Relaxed structures from a DFT study of a vacancy of P in free-standing monolayer phosphorene

They can include metastable forms and reference structures, such as a clean host or a free molecule. Learned potentials proposed many of the starting structures, and made any amorphous part.

A slab (P143, charge +1), relaxed in HSE06:
143
Lattice="19.7035 0 0 0 27.4992 0 0 0 18" pbc="T T F"
P 16.301 4.05 7.565
P 1.569 2.637 7.655
P 4.849 2.673 7.828
P 19.685 4.177 7.77
P 3.359 26.869 7.795
P 14.617 2.621 7.881
P 8.117 2.677 7.9
P 11.371 2.677 7.928
P 3.191 4.113 7.883
P 6.486 4.157 7.894
P 9.747 4.164 7.937
P 13.017 4.158 7.871
P 1.641 7.313 8.006
P 4.898 7.305 7.996
P 8.19 7.291 8.035
P 5.014 25.433 7.993
P 1.643 25.509 7.957
P 6.584 26.98 7.951
P 0.274 27.23 8.017
P 18.036 2.73 8.105
P 11.466 7.239 8.1
P 18.042 7.249 8.056
P 9.851 8.747 8.12
P 19.666 8.735 8.12
P 3.274 8.797 8.064
P 6.552 8.767 8.085
P 8.264 25.553 8.091
P 9.877 27.054 8.052
P 14.804 7.136 8.225
P 13.172 8.621 8.226
P 16.377 8.668 8.184
P 1.637 11.866 8.221
P 4.933 11.872 8.211
P 8.22 11.857 8.225
P 3.284 13.334 8.249
P 6.583 13.335 8.249
P 3.319 22.49 8.228
P 6.622 22.478 8.227
P 11.573 25.634 8.179
P 13.166 27.167 8.184
P 11.514 11.835 8.25
P 14.782 11.832 8.275
P 18.06 11.85 8.253
P 9.876 13.31 8.267
P 13.151 13.307 8.286
P 16.415 13.309 8.284
P 19.695 13.328 8.263
P 1.657 16.463 8.304
P 4.95 16.461 8.297
P 8.246 16.461 8.306
P 11.531 16.464 8.32
P 14.804 16.465 8.327
P 18.077 16.466 8.32
P 0.016 17.933 8.318
P 3.304 17.928 8.303
P 6.6 17.925 8.307
P 9.89 17.932 8.319
P 13.169 17.938 8.331
P 16.441 17.938 8.335
P 4.965 21.019 8.257
P 8.28 21.029 8.279
P 1.642 21.062 8.283
P 11.576 21.087 8.315
P 14.849 21.127 8.345
P 18.074 21.092 8.323
P 0.01 22.548 8.283
P 9.909 22.521 8.266
P 13.203 22.579 8.311
P 16.479 22.606 8.327
P 14.945 25.861 8.335
P 18.197 25.989 8.436
P 16.53 27.423 8.392
P 1.197 1.317 9.452
P 16.461 4.715 9.657
P 3.154 0.296 9.805
P 4.752 1.838 9.887
P 0.095 4.857 9.884
P 6.436 0.394 9.988
P 8.062 1.886 9.99
P 13.015 4.805 10.01
P 3.237 4.891 9.989
P 6.5 4.918 9.996
P 18.066 6.202 10.047
P 1.643 6.403 10.04
P 4.864 6.375 10.033
P 9.745 0.459 10.087
P 11.33 1.982 10.055
P 14.558 2.156 10.074
P 9.757 4.9 10.051
P 11.432 6.338 10.134
P 8.139 6.39 10.078
P 4.976 24.845 10.146
P 1.71 24.901 10.123
P 13.023 0.586 10.204
P -0.002 9.486 10.226
P 3.284 9.503 10.185
P 6.553 9.495 10.201
P 9.839 9.482 10.229
P 8.238 24.859 10.217
P 17.656 2.802 10.299
P 14.78 6.114 10.257
P 13.136 9.463 10.301
P 16.427 9.473 10.27
P 11.494 10.938 10.3
P 14.779 10.936 10.328
P 1.637 10.963 10.267
P 4.922 10.976 10.259
P 8.201 10.96 10.273
P 18.061 10.953 10.302
P 3.297 14.13 10.339
P 6.585 14.129 10.339
P 3.32 23.401 10.262
P 6.61 23.372 10.272
P 9.898 23.411 10.316
P 0.067 23.457 10.328
P 11.528 24.905 10.287
P 16.351 0.948 10.404
P 0.014 14.131 10.351
P 9.872 14.123 10.352
P 13.152 14.126 10.368
P 16.434 14.129 10.365
P 1.657 15.603 10.367
P 4.942 15.6 10.361
P 8.232 15.596 10.368
P 11.512 15.597 10.382
P 14.793 15.598 10.389
P 18.076 15.601 10.382
P 0.029 18.779 10.388
P 3.31 18.774 10.372
P 6.603 18.769 10.377
P 9.899 18.776 10.39
P 13.18 18.787 10.401
P 16.452 18.78 10.408
P 1.671 20.249 10.366
P 4.959 20.24 10.351
P 8.25 20.24 10.368
P 11.538 20.255 10.391
P 14.821 20.261 10.411
P 18.093 20.252 10.397
P 13.209 23.476 10.36
P 16.51 23.515 10.383
P 14.849 24.965 10.386
P 18.171 24.978 10.435

A slab (P143, charge +1), relaxed in HSE06:
143
Lattice="19.7035 0 0 0 27.4992 0 0 0 18" pbc="T T F"
P 18.045 25.565 7.623
P 16.325 26.932 7.553
P 18.158 2.703 7.69
P 1.616 2.777 7.747
P 14.668 25.489 7.676
P 14.823 2.688 7.795
P 18.063 11.855 7.848
P -0.001 13.327 7.836
P 3.287 13.328 7.84
P 6.574 13.325 7.844
P 9.859 13.322 7.843
P 13.137 13.319 7.84
P 16.418 13.322 7.835
P 14.761 16.449 7.815
P 1.629 16.455 7.827
P 4.908 16.456 7.833
P 8.186 16.456 7.831
P 11.471 16.452 7.824
P 18.049 16.451 7.817
P 3.268 17.926 7.828
P 6.545 17.928 7.828
P 9.828 17.922 7.823
P 13.116 17.918 7.811
P 16.404 17.918 7.805
P 19.689 17.922 7.814
P 11.44 21.015 7.797
P 14.744 21.018 7.776
P 1.622 21.065 7.822
P 4.869 21.094 7.845
P 8.148 21.061 7.827
P 18.054 21.052 7.79
P 9.81 22.505 7.813
P 13.087 22.478 7.777
P 16.386 22.493 7.772
P 19.69 22.533 7.817
P 11.436 25.611 7.804
P 13.109 27.045 7.755
P 19.435 27.262 7.816
P 11.516 2.688 7.91
P 16.489 4.129 7.889
P 13.165 4.159 7.894
P 0.002 4.269 7.88
P 11.519 7.23 7.941
P 14.809 7.232 7.914
P 18.077 7.247 7.917
P 0.019 8.71 7.892
P 3.303 8.733 7.911
P 6.604 8.719 7.906
P 9.879 8.703 7.917
P 13.162 8.698 7.907
P 16.436 8.717 7.893
P 11.499 11.847 7.859
P 14.78 11.849 7.855
P 1.645 11.86 7.859
P 4.93 11.859 7.865
P 8.217 11.854 7.86
P 6.518 22.549 7.855
P 3.229 22.568 7.851
P 8.164 25.639 7.87
P 4.835 25.719 7.934
P 9.82 27.104 7.877
P 9.859 4.151 8.01
P 8.236 7.235 7.975
P 1.677 7.251 7.98
P 4.944 7.265 7.993
P 6.542 27.129 8.007
P 3.223 27.248 8.028
P 8.201 2.699 8.078
P 6.574 4.197 8.147
P 1.476 25.903 8.067
P 5.034 2.614 8.241
P 3.261 3.748 8.814
P 18.49 1.231 9.384
P 16.519 0.216 9.622
P 14.94 1.773 9.816
P 16.387 23.339 9.836
P 14.728 24.78 9.792
P 18 24.835 9.754
P 13.252 0.326 9.851
P 2.002 2.313 9.912
P 11.515 11.043 9.946
P 14.79 11.045 9.942
P 1.643 11.064 9.946
P 8.233 11.056 9.947
P 18.067 11.051 9.933
P 3.276 14.167 9.911
P 6.562 14.165 9.915
P 9.847 14.166 9.914
P 13.13 14.166 9.91
P 16.413 14.166 9.905
P 19.694 14.167 9.907
P 1.632 15.635 9.906
P 4.918 15.634 9.911
P 8.202 15.634 9.91
P 11.487 15.636 9.904
P 14.771 15.635 9.897
P 18.052 15.636 9.898
P 3.255 18.756 9.903
P 6.531 18.763 9.902
P 9.818 18.751 9.898
P 13.113 18.751 9.884
P 16.399 18.756 9.876
P 19.676 18.758 9.886
P 1.614 20.226 9.895
P 4.888 20.232 9.91
P 8.177 20.226 9.901
P 11.464 20.216 9.881
P 14.754 20.222 9.863
P 18.036 20.229 9.869
P 9.825 23.307 9.897
P 13.102 23.299 9.853
P 3.193 23.389 9.937
P 6.513 23.352 9.939
P 19.627 23.364 9.892
P 8.19 24.785 9.932
P 11.468 24.775 9.88
P 9.952 0.35 9.982
P 11.612 1.811 9.96
P 13.183 4.934 9.99
P 16.464 4.91 9.987
P 0.021 4.982 10.017
P 11.559 6.43 10.03
P 14.829 6.395 9.992
P 18.062 6.429 10.002
P 0.009 9.589 9.952
P 3.293 9.606 9.967
P 6.585 9.598 9.963
P 9.871 9.579 9.973
P 13.155 9.569 9.968
P 16.432 9.575 9.958
P 4.942 11.066 9.952
P 4.862 24.826 9.975
P 1.54 24.856 10.039
P 6.704 0.262 10.144
P 3.285 0.493 10.118
P 8.299 1.801 10.131
P 9.898 4.982 10.084
P 8.284 6.494 10.089
P 1.58 6.566 10.098
P 5.012 6.63 10.121
P 6.595 5.074 10.203
P 5.096 1.744 10.294
P 3.327 5.295 10.447

A slab (P143, net moment 1 μB), relaxed in HSE06:
143
Lattice="19.7035 0 0 0 27.4992 0 0 0 18" pbc="T T F"
P 3.397 26.861 7.718
P 1.534 2.645 7.753
P 4.848 2.671 7.869
P 8.148 2.679 7.938
P 6.497 4.145 7.934
P 19.631 4.147 7.924
P 5.056 25.43 7.899
P 1.676 25.5 7.852
P 6.611 26.992 7.906
P 11.439 2.695 8.005
P 3.174 4.099 7.957
P 9.789 4.155 7.974
P 13.072 4.174 8.004
P 16.339 4.17 7.98
P 1.61 7.277 8.011
P 4.875 7.271 7.996
P 8.164 7.279 8
P 11.449 7.289 8.007
P 14.739 7.286 8.023
P 18.027 7.275 8.017
P 6.518 8.741 8.026
P 16.39 8.748 8.041
P 19.671 8.742 8.036
P 3.247 8.751 8.026
P 9.804 8.755 8.024
P 13.096 8.757 8.03
P 8.291 25.571 8.01
P 9.903 27.07 8.014
P 0.293 27.204 7.961
P 14.705 2.697 8.052
P 17.986 2.701 8.142
P 1.632 11.879 8.083
P 4.916 11.882 8.079
P 8.198 11.881 8.078
P 11.484 11.878 8.082
P 14.77 11.875 8.087
P 18.054 11.876 8.088
P 3.275 13.349 8.104
P 9.844 13.348 8.104
P 13.13 13.344 8.109
P 16.413 13.344 8.11
P 19.695 13.346 8.108
P 6.559 13.352 8.102
P 1.656 16.465 8.139
P 4.946 16.465 8.135
P 8.238 16.466 8.14
P 11.525 16.468 8.147
P 18.077 16.467 8.149
P 3.302 17.931 8.14
P 6.594 17.93 8.142
P 1.66 21.043 8.121
P 4.976 21.006 8.103
P 8.285 21.009 8.122
P 11.574 21.057 8.149
P 0.024 22.524 8.126
P 3.332 22.477 8.081
P 6.634 22.463 8.08
P 9.914 22.5 8.111
P 11.58 25.632 8.079
P 13.197 27.134 8.098
P 14.801 16.468 8.151
P 0.017 17.935 8.151
P 9.884 17.934 8.152
P 13.166 17.94 8.158
P 16.441 17.938 8.162
P 14.851 21.096 8.172
P 18.089 21.061 8.153
P 13.201 22.547 8.15
P 16.489 22.57 8.156
P 14.911 25.731 8.154
P 16.515 27.268 8.217
P 18.235 25.892 8.278
P 1.223 1.215 9.483
P 3.206 0.213 9.755
P 4.771 1.783 9.903
P 6.474 0.357 9.966
P 8.104 1.85 10.01
P 3.217 4.906 10.045
P 6.505 4.931 10.024
P 19.684 4.931 10.013
P 4.997 24.801 10.039
P 1.725 24.853 10.006
P 9.79 0.418 10.075
P 11.413 1.91 10.097
P 9.789 4.966 10.055
P 13.073 4.995 10.081
P 16.359 4.975 10.059
P 1.608 6.409 10.072
P 4.856 6.383 10.052
P 8.135 6.417 10.061
P 18.038 6.402 10.076
P 11.422 6.45 10.075
P 14.726 6.458 10.095
P 3.263 9.546 10.115
P 6.538 9.543 10.114
P 9.821 9.547 10.113
P 13.107 9.547 10.119
P 16.399 9.545 10.127
P 19.683 9.544 10.122
P 1.622 11.013 10.144
P 4.903 11.017 10.14
P 8.18 11.014 10.137
P 11.466 11.016 10.142
P 14.755 11.013 10.149
P 18.043 11.014 10.149
P 6.629 23.328 10.136
P 3.339 23.359 10.127
P 8.257 24.814 10.114
P 13.092 0.474 10.162
P 14.687 1.993 10.172
P 0.007 14.148 10.194
P 9.858 14.148 10.191
P 13.143 14.144 10.196
P 16.426 14.145 10.197
P 3.29 14.151 10.19
P 6.574 14.152 10.188
P 1.649 15.62 10.207
P 4.933 15.622 10.204
P 8.219 15.62 10.207
P 11.504 15.616 10.212
P 14.786 15.614 10.216
P 18.069 15.616 10.215
P 0.033 18.767 10.225
P 3.314 18.764 10.213
P 6.604 18.758 10.217
P 9.899 18.759 10.228
P 13.183 18.773 10.233
P 16.455 18.766 10.24
P 1.675 20.237 10.205
P 4.962 20.229 10.195
P 8.254 20.224 10.211
P 11.538 20.237 10.228
P 14.824 20.246 10.243
P 18.096 20.237 10.231
P 0.084 23.4 10.181
P 9.913 23.361 10.172
P 13.212 23.406 10.212
P 16.519 23.447 10.22
P 11.544 24.849 10.169
P 14.853 24.89 10.22
P 16.409 0.613 10.276
P 18.011 2.134 10.265
P 18.18 24.911 10.282

A slab (P143, charge -1), relaxed in HSE06:
143
Lattice="19.7035 0 0 0 27.4992 0 0 0 18" pbc="T T F"
P 3.414 26.86 7.701
P 1.489 2.591 7.881
P 4.834 2.651 7.901
P 8.134 2.69 7.902
P 11.428 2.722 7.931
P 14.715 2.779 7.925
P 17.911 2.782 7.923
P 6.469 4.138 7.926
P 9.768 4.171 7.926
P 13.05 4.21 7.936
P 19.633 4.151 7.897
P 16.3 4.319 7.871
P 5.066 25.412 7.861
P 1.661 25.54 7.883
P 6.621 26.976 7.871
P 3.136 4.046 8.001
P 1.599 7.265 7.978
P 4.858 7.267 7.972
P 8.148 7.291 7.967
P 11.434 7.317 7.958
P 14.708 7.312 7.966
P 18.014 7.265 7.983
P 3.23 8.744 7.992
P 6.496 8.742 7.991
P 16.381 8.749 7.997
P 19.659 8.732 7.997
P 9.783 8.772 7.986
P 13.074 8.794 7.987
P 1.622 11.874 8.024
P 4.905 11.881 8.02
P 8.187 11.885 8.018
P 11.472 11.882 8.027
P 14.762 11.873 8.029
P 18.044 11.871 8.029
P 3.262 13.346 8.039
P 13.123 13.345 8.047
P 16.406 13.342 8.049
P 19.685 13.342 8.046
P 6.546 13.353 8.035
P 9.833 13.353 8.039
P 3.334 22.485 8.047
P 6.642 22.459 8.027
P 8.305 25.561 7.965
P 11.597 25.616 8.026
P 9.922 27.054 7.958
P 13.225 27.106 8.018
P 1.651 16.469 8.07
P 4.94 16.467 8.061
P 8.234 16.466 8.065
P 11.524 16.466 8.075
P 14.802 16.468 8.084
P 18.076 16.47 8.083
P 0.013 17.939 8.09
P 3.297 17.935 8.072
P 6.59 17.932 8.068
P 9.882 17.932 8.081
P 13.166 17.938 8.091
P 16.44 17.941 8.101
P 4.975 21.011 8.053
P 8.291 21.002 8.067
P 11.58 21.048 8.096
P 1.659 21.053 8.083
P 14.859 21.094 8.128
P 18.097 21.07 8.122
P 0.028 22.538 8.107
P 9.921 22.491 8.058
P 13.206 22.539 8.11
P 16.494 22.573 8.133
P 14.922 25.687 8.111
P 0.272 27.237 8.114
P 16.526 27.221 8.198
P 18.25 25.867 8.305
P 3.253 0.181 9.734
P 1.204 1.185 9.666
P 6.513 0.338 9.936
P 4.803 1.742 9.922
P 9.826 0.419 10.011
P 8.131 1.835 9.963
P 11.439 1.915 10.01
P 14.734 2.025 10.033
P 18.105 2.092 9.973
P 6.493 4.944 10.007
P 19.645 4.913 10.002
P 9.782 4.982 10.007
P 13.062 5.014 10.02
P 16.33 4.977 9.991
P 1.569 6.4 10.039
P 4.84 6.393 10.033
P 8.125 6.428 10.026
P 18.012 6.402 10.046
P 11.412 6.467 10.022
P 14.71 6.477 10.033
P 1.741 24.845 10.018
P 5.011 24.792 10.004
P 13.14 0.513 10.054
P 3.198 4.917 10.058
P 16.386 9.549 10.082
P 19.671 9.545 10.08
P 3.249 9.554 10.074
P 6.524 9.559 10.072
P 9.806 9.569 10.072
P 13.089 9.569 10.078
P 1.607 11.019 10.089
P 4.887 11.029 10.086
P 8.163 11.032 10.083
P 11.449 11.041 10.094
P 14.747 11.024 10.095
P 18.032 11.016 10.094
P 0.002 14.149 10.13
P 13.137 14.146 10.131
P 16.421 14.146 10.135
P 3.283 14.155 10.122
P 6.565 14.158 10.119
P 9.849 14.155 10.123
P 1.642 15.622 10.138
P 4.925 15.627 10.131
P 8.21 15.626 10.133
P 11.499 15.618 10.142
P 18.064 15.617 10.149
P 6.604 18.747 10.147
P 3.315 18.755 10.148
P 4.964 20.22 10.139
P 3.355 23.347 10.101
P 6.642 23.318 10.085
P 9.924 23.352 10.119
P 8.271 24.801 10.066
P 11.554 24.839 10.119
P 16.467 0.685 10.189
P 14.781 15.615 10.15
P 9.899 18.743 10.161
P 0.036 18.757 10.17
P 13.183 18.759 10.171
P 16.455 18.755 10.184
P 1.678 20.228 10.159
P 8.256 20.21 10.151
P 11.538 20.221 10.171
P 14.823 20.233 10.193
P 18.098 20.225 10.191
P 0.096 23.387 10.174
P 13.212 23.389 10.175
P 16.51 23.424 10.207
P 14.85 24.877 10.186
P 18.175 24.882 10.299

A slab (P143, charge +1), relaxed in rev-vdW-DF2:
143
Lattice="19.8523 0 0 0 27.2467 0 0 0 18" pbc="T T F"
P 1.566 2.625 7.661
P 3.411 26.622 7.664
P 4.885 2.649 7.793
P 19.793 4.143 7.811
P 16.443 4.162 7.834
P 1.664 25.254 7.835
P 8.197 2.653 7.86
P 11.499 2.659 7.906
P 14.799 2.657 7.924
P 3.206 4.109 7.889
P 6.542 4.15 7.88
P 9.847 4.155 7.902
P 13.149 4.16 7.883
P 5.076 25.162 7.879
P 6.654 26.742 7.85
P 0.269 26.984 7.949
P 18.126 2.684 8.035
P 1.623 7.236 8.029
P 4.911 7.229 8.023
P 8.225 7.233 8.031
P 11.535 7.243 8.033
P 18.157 7.222 8.041
P 8.351 25.301 7.989
P 9.972 26.828 7.968
P 14.856 7.214 8.064
P 3.271 8.731 8.102
P 6.568 8.718 8.104
P 9.878 8.732 8.11
P 13.208 8.712 8.139
P 16.505 8.706 8.129
P 19.811 8.708 8.12
P 0.009 17.769 8.144
P 3.32 17.768 8.134
P 6.637 17.768 8.138
P 9.954 17.769 8.147
P 1.661 20.844 8.099
P 5.003 20.81 8.081
P 8.342 20.812 8.101
P 11.655 20.861 8.13
P 18.212 20.858 8.137
P 0.009 22.345 8.11
P 3.345 22.304 8.07
P 6.676 22.29 8.07
P 9.983 22.327 8.104
P 13.297 22.373 8.146
P 11.668 25.374 8.064
P 13.291 26.91 8.067
P 1.639 11.732 8.205
P 4.95 11.74 8.197
P 8.256 11.734 8.2
P 11.57 11.723 8.214
P 14.876 11.721 8.223
P 18.185 11.725 8.216
P 3.293 13.224 8.198
P 6.607 13.23 8.198
P 9.918 13.217 8.203
P 13.227 13.211 8.213
P 16.53 13.21 8.209
P 19.836 13.217 8.202
P 1.662 16.277 8.163
P 4.977 16.277 8.159
P 8.295 16.278 8.164
P 11.606 16.277 8.175
P 14.906 16.277 8.179
P 18.206 16.278 8.175
P 13.26 17.773 8.156
P 16.557 17.771 8.159
P 14.957 20.9 8.155
P 16.606 22.395 8.151
P 15.036 25.514 8.158
P 16.642 27.075 8.248
P 18.347 25.651 8.28
P 1.25 1.277 9.485
P 3.236 0.213 9.734
P 4.812 1.798 9.876
P 6.524 0.35 9.951
P 8.16 1.866 9.982
P 3.24 4.819 10.044
P 6.549 4.846 10.035
P 16.506 4.798 9.997
P 19.843 4.826 9.973
P 13.163 4.866 10.036
P 1.72 24.661 10.038
P 9.865 0.421 10.067
P 11.486 1.948 10.056
P 14.786 2.07 10.095
P 9.859 4.87 10.051
P 1.614 6.336 10.112
P 4.89 6.321 10.104
P 8.198 6.348 10.115
P 18.168 6.277 10.118
P 11.518 6.359 10.12
P 5.021 24.605 10.072
P 8.311 24.617 10.148
P 13.195 0.512 10.163
P 18.249 2.161 10.173
P 14.854 6.309 10.157
P 3.331 18.585 10.245
P 1.678 20.079 10.233
P 4.991 20.073 10.224
P 8.308 20.069 10.24
P 3.348 23.141 10.167
P 6.668 23.108 10.176
P 9.98 23.141 10.216
P 0.073 23.176 10.215
P 11.624 24.655 10.21
P 16.557 0.727 10.339
P 3.287 9.422 10.259
P 6.582 9.417 10.261
P 9.89 9.417 10.267
P 13.203 9.415 10.288
P 16.523 9.408 10.28
P 19.83 9.414 10.273
P 1.631 10.911 10.317
P 4.938 10.921 10.309
P 8.237 10.914 10.311
P 11.548 10.911 10.327
P 14.868 10.902 10.336
P 18.177 10.905 10.329
P 0.002 14.025 10.322
P 3.309 14.029 10.318
P 6.618 14.03 10.319
P 9.928 14.023 10.323
P 13.236 14.019 10.332
P 16.546 14.02 10.329
P 1.655 15.521 10.299
P 4.964 15.524 10.295
P 8.278 15.521 10.297
P 11.586 15.516 10.308
P 14.892 15.511 10.311
P 18.2 15.514 10.308
P 0.026 18.585 10.258
P 6.647 18.579 10.251
P 9.966 18.581 10.262
P 13.274 18.591 10.271
P 16.57 18.582 10.277
P 11.62 20.079 10.259
P 14.928 20.083 10.275
P 18.224 20.074 10.264
P 13.306 23.189 10.256
P 16.634 23.223 10.27
P 14.961 24.692 10.27
P 18.308 24.711 10.336

A slab (P143, net moment 1 μB), relaxed in rev-vdW-DF2:
143
Lattice="19.8523 0 0 0 27.2467 0 0 0 18" pbc="T T F"
P 1.563 2.627 7.742
P 3.413 26.661 7.708
P 1.675 25.276 7.813
P 4.893 2.64 7.874
P 8.214 2.645 7.948
P 19.787 4.142 7.898
P 5.081 25.199 7.867
P 6.653 26.782 7.891
P 0.265 26.986 7.944
P 11.525 2.657 8.01
P 14.818 2.659 8.04
P 3.213 4.101 7.96
P 6.555 4.138 7.95
P 9.867 4.145 7.991
P 13.17 4.159 8.011
P 16.463 4.159 7.967
P 1.626 7.193 8.012
P 4.914 7.183 8.007
P 8.229 7.189 8.016
P 11.538 7.196 8.024
P 14.855 7.186 8.043
P 18.163 7.182 8.028
P 3.276 8.689 8.024
P 6.571 8.674 8.03
P 9.882 8.687 8.032
P 13.2 8.684 8.043
P 16.514 8.677 8.049
P 19.818 8.674 8.038
P 1.642 11.734 8.044
P 4.953 11.74 8.039
P 8.258 11.737 8.041
P 11.57 11.73 8.05
P 3.296 13.229 8.038
P 6.608 13.234 8.039
P 9.918 13.226 8.045
P 19.84 13.224 8.043
P 1.662 16.289 8.03
P 4.977 16.29 8.027
P 8.295 16.292 8.037
P 11.607 16.291 8.048
P 18.206 16.29 8.044
P 0.008 17.783 8.035
P 3.32 17.781 8.023
P 6.638 17.782 8.029
P 9.954 17.784 8.043
P 13.26 17.788 8.05
P 1.661 20.848 8.015
P 5.001 20.812 8.002
P 8.338 20.809 8.025
P 0.008 22.348 8.042
P 3.345 22.309 8.002
P 6.675 22.291 7.999
P 9.98 22.325 8.032
P 8.344 25.333 7.977
P 11.655 25.386 8.041
P 9.969 26.854 7.996
P 18.133 2.664 8.114
P 14.88 11.725 8.056
P 18.187 11.729 8.052
P 13.228 13.22 8.052
P 16.534 13.22 8.05
P 14.906 16.289 8.051
P 16.556 17.785 8.051
P 11.653 20.857 8.053
P 14.954 20.897 8.076
P 18.212 20.858 8.054
P 13.292 22.373 8.072
P 16.604 22.395 8.076
P 15.011 25.48 8.113
P 13.287 26.911 8.068
P 18.354 25.633 8.229
P 16.628 27.041 8.183
P 1.223 1.243 9.536
P 3.226 0.2 9.798
P 6.525 0.335 10.008
P 4.811 1.79 9.953
P 19.844 4.857 10.043
P 1.717 24.638 9.999
P 5.022 24.583 10.04
P 9.867 0.388 10.114
P 8.171 1.85 10.063
P 11.505 1.903 10.143
P 3.243 4.845 10.099
P 6.556 4.87 10.09
P 9.867 4.902 10.123
P 13.176 4.922 10.141
P 16.495 4.881 10.104
P 4.895 6.348 10.116
P 18.18 6.343 10.136
P 1.621 6.369 10.122
P 8.201 6.38 10.129
P 11.516 6.408 10.144
P 3.329 18.571 10.143
P 1.678 20.067 10.14
P 4.989 20.06 10.134
P 3.347 23.12 10.109
P 6.666 23.083 10.115
P 8.308 24.592 10.116
P 13.2 0.444 10.185
P 14.808 1.989 10.199
P 14.851 6.399 10.163
P 16.526 9.448 10.174
P 19.833 9.449 10.164
P 3.289 9.455 10.154
P 6.586 9.452 10.157
P 9.894 9.453 10.161
P 13.207 9.45 10.17
P 1.634 10.945 10.166
P 8.241 10.947 10.163
P 11.553 10.945 10.172
P 14.869 10.941 10.18
P 18.181 10.944 10.175
P 4.94 10.952 10.162
P 0.004 14.014 10.165
P 3.31 14.019 10.16
P 6.618 14.021 10.161
P 9.928 14.014 10.166
P 13.238 14.007 10.174
P 16.548 14.009 10.172
P 1.656 15.511 10.156
P 4.964 15.514 10.153
P 8.277 15.512 10.16
P 11.588 15.505 10.17
P 14.894 15.501 10.174
P 18.201 15.505 10.167
P 0.025 18.572 10.157
P 6.644 18.565 10.151
P 9.966 18.565 10.167
P 13.275 18.578 10.173
P 16.571 18.569 10.177
P 8.307 20.054 10.155
P 11.618 20.066 10.174
P 14.929 20.074 10.188
P 18.224 20.063 10.173
P 9.976 23.114 10.153
P 0.069 23.153 10.156
P 13.3 23.158 10.194
P 16.63 23.196 10.204
P 11.62 24.627 10.169
P 14.954 24.667 10.22
P 16.559 0.596 10.292
P 18.198 2.106 10.256
P 18.302 24.686 10.278

A slab (P143, charge -1), relaxed in rev-vdW-DF2:
143
Lattice="19.8523 0 0 0 27.2467 0 0 0 18" pbc="T T F"
P 3.437 26.648 7.695
P 5.098 25.167 7.839
P 1.671 25.298 7.848
P 6.667 26.755 7.849
P 1.519 2.573 7.855
P 4.882 2.62 7.893
P 8.207 2.656 7.891
P 11.524 2.681 7.919
P 14.838 2.736 7.91
P 18.069 2.747 7.896
P 6.531 4.132 7.93
P 9.855 4.159 7.927
P 13.161 4.19 7.937
P 19.797 4.151 7.894
P 16.433 4.302 7.877
P 8.36 25.312 7.939
P 9.991 26.826 7.929
P 3.179 4.049 8.002
P 1.623 7.19 8.003
P 4.903 7.187 8.008
P 8.218 7.211 8.001
P 11.529 7.24 7.986
P 14.828 7.231 7.991
P 18.161 7.181 8.01
P 3.267 8.692 8.039
P 6.553 8.685 8.04
P 9.865 8.716 8.032
P 13.18 8.742 8.031
P 16.516 8.689 8.04
P 19.816 8.675 8.041
P 5.004 20.794 8.05
P 3.352 22.295 8.031
P 6.689 22.261 8.008
P 9.992 22.291 8.038
P 11.676 25.358 7.992
P 13.319 26.87 7.978
P 1.64 11.745 8.077
P 14.878 11.739 8.08
P 18.187 11.739 8.078
P 4.947 11.753 8.079
P 8.251 11.756 8.077
P 11.561 11.751 8.083
P 3.292 13.241 8.097
P 6.6 13.249 8.096
P 9.91 13.247 8.098
P 13.226 13.234 8.102
P 16.535 13.232 8.103
P 19.839 13.235 8.1
P 1.664 16.288 8.107
P 4.977 16.289 8.101
P 8.295 16.288 8.107
P 11.612 16.284 8.115
P 14.913 16.283 8.121
P 18.212 16.287 8.117
P 0.012 17.781 8.112
P 3.321 17.78 8.096
P 6.639 17.779 8.096
P 9.958 17.775 8.109
P 13.266 17.779 8.115
P 16.562 17.78 8.123
P 1.668 20.835 8.074
P 8.35 20.776 8.064
P 11.664 20.825 8.091
P 18.227 20.843 8.112
P 14.967 20.874 8.119
P 0.019 22.338 8.082
P 13.301 22.343 8.089
P 16.616 22.375 8.109
P 15.026 25.423 8.07
P 0.253 27.011 8.064
P 16.647 26.979 8.144
P 18.381 25.596 8.252
P 1.196 1.19 9.684
P 3.282 0.164 9.776
P 6.569 0.321 9.965
P 9.905 0.388 10.035
P 4.847 1.748 9.959
P 8.203 1.836 9.996
P 11.536 1.903 10.04
P 18.254 2.078 9.98
P 16.472 4.885 10.048
P 1.738 24.649 10.028
P 5.043 24.592 10.025
P 13.245 0.471 10.068
P 14.855 2.002 10.057
P 3.232 4.839 10.118
P 19.81 4.832 10.054
P 6.553 4.865 10.068
P 9.868 4.902 10.064
P 13.173 4.932 10.074
P 1.593 6.349 10.105
P 4.888 6.339 10.112
P 18.161 6.342 10.115
P 8.199 6.373 10.1
P 11.512 6.41 10.089
P 14.837 6.415 10.095
P 3.369 23.129 10.128
P 6.684 23.09 10.107
P 9.992 23.124 10.141
P 8.325 24.596 10.086
P 11.635 24.635 10.135
P 16.604 0.64 10.192
P 3.281 9.442 10.175
P 6.579 9.445 10.173
P 16.518 9.432 10.179
P 19.827 9.43 10.178
P 9.886 9.453 10.171
P 13.194 9.453 10.173
P 1.625 10.93 10.19
P 4.931 10.942 10.192
P 8.231 10.943 10.189
P 14.867 10.931 10.194
P 18.175 10.925 10.192
P 11.541 10.951 10.198
P 0.004 14.003 10.231
P 3.309 14.012 10.226
P 6.616 14.017 10.224
P 9.925 14.011 10.227
P 13.239 13.996 10.233
P 16.548 13.997 10.235
P 1.655 15.503 10.23
P 4.963 15.51 10.226
P 8.274 15.51 10.23
P 11.59 15.496 10.236
P 14.895 15.491 10.242
P 18.202 15.494 10.239
P 0.033 18.577 10.232
P 3.336 18.578 10.213
P 6.65 18.571 10.214
P 9.973 18.562 10.229
P 13.282 18.578 10.234
P 16.577 18.571 10.246
P 1.685 20.074 10.207
P 4.997 20.068 10.191
P 8.318 20.055 10.204
P 11.625 20.065 10.223
P 14.935 20.076 10.242
P 18.23 20.068 10.238
P 0.089 23.158 10.189
P 13.307 23.163 10.196
P 16.628 23.194 10.228
P 14.959 24.674 10.198
P 18.305 24.679 10.305
